Relaxed point defects in Sc3AuN (Pm-3m)

Each is one defect in a periodic cell, named by the atoms that it adds and removes. Nearby atoms may have rearranged, and its site needn't be the most stable one. Unless it was free, the lattice is the bulk crystal's, which may come from another functional.

One N vacancy (Au10N9Sc30), relaxed in r2SCAN:
49
Lattice="8.7652 -4.3826 0 4.3826 8.7652 0 0 4.3826 8.7652" pbc="T T T"
Sc 6.992 -2.158 0.012
Au 4.369 0.008 0.01
Au 8.795 0.057 0.03
Sc 6.852 2.227 0.025
Au 8.804 4.334 0.029
Sc 4.404 2.272 1.733
Sc 8.773 6.553 1.923
Sc 10.922 4.377 2.125
N 6.602 -2.198 2.19
Sc 2.28 -0.04 2.184
Sc 6.574 0 2.191
N 6.546 2.198 2.193
N 10.959 2.189 2.215
Sc 2.102 4.423 2.199
Sc 4.383 6.574 2.191
N 6.571 6.576 2.167
Sc 6.609 4.388 2.258
Sc 8.757 2.212 2.46
Sc 8.744 -2.272 2.65
Au 8.779 -0.008 4.373
Sc 2.663 2.224 4.45
Sc 6.156 2.158 4.371
Au 4.398 4.447 4.386
Au 8.727 4.431 4.353
Sc 10.679 6.538 4.357
Sc 2.439 6.626 4.41
Sc 6.572 6.573 4.387
Au 4.426 8.716 4.413
Au 8.736 8.709 4.353
Sc 8.73 2.253 6.142
Sc 4.388 10.957 6.299
N 10.954 6.575 6.546
Sc 6.54 8.757 6.529
Sc 6.641 0.001 6.585
N 2.22 2.184 6.575
N 6.574 2.191 6.574
Sc 2.191 4.383 6.574
Sc 6.507 4.381 6.563
Sc 10.991 4.391 6.619
N 2.163 6.581 6.573
N 6.577 6.573 6.602
Sc 8.765 6.574 6.574
Sc 4.377 6.573 6.849
Sc 4.418 2.13 7.005
Sc 1.72 6.541 8.698
Au 4.339 8.815 8.734
Sc 6.326 10.904 8.738
Sc 10.958 6.575 8.761
Au 4.367 13.083 8.762
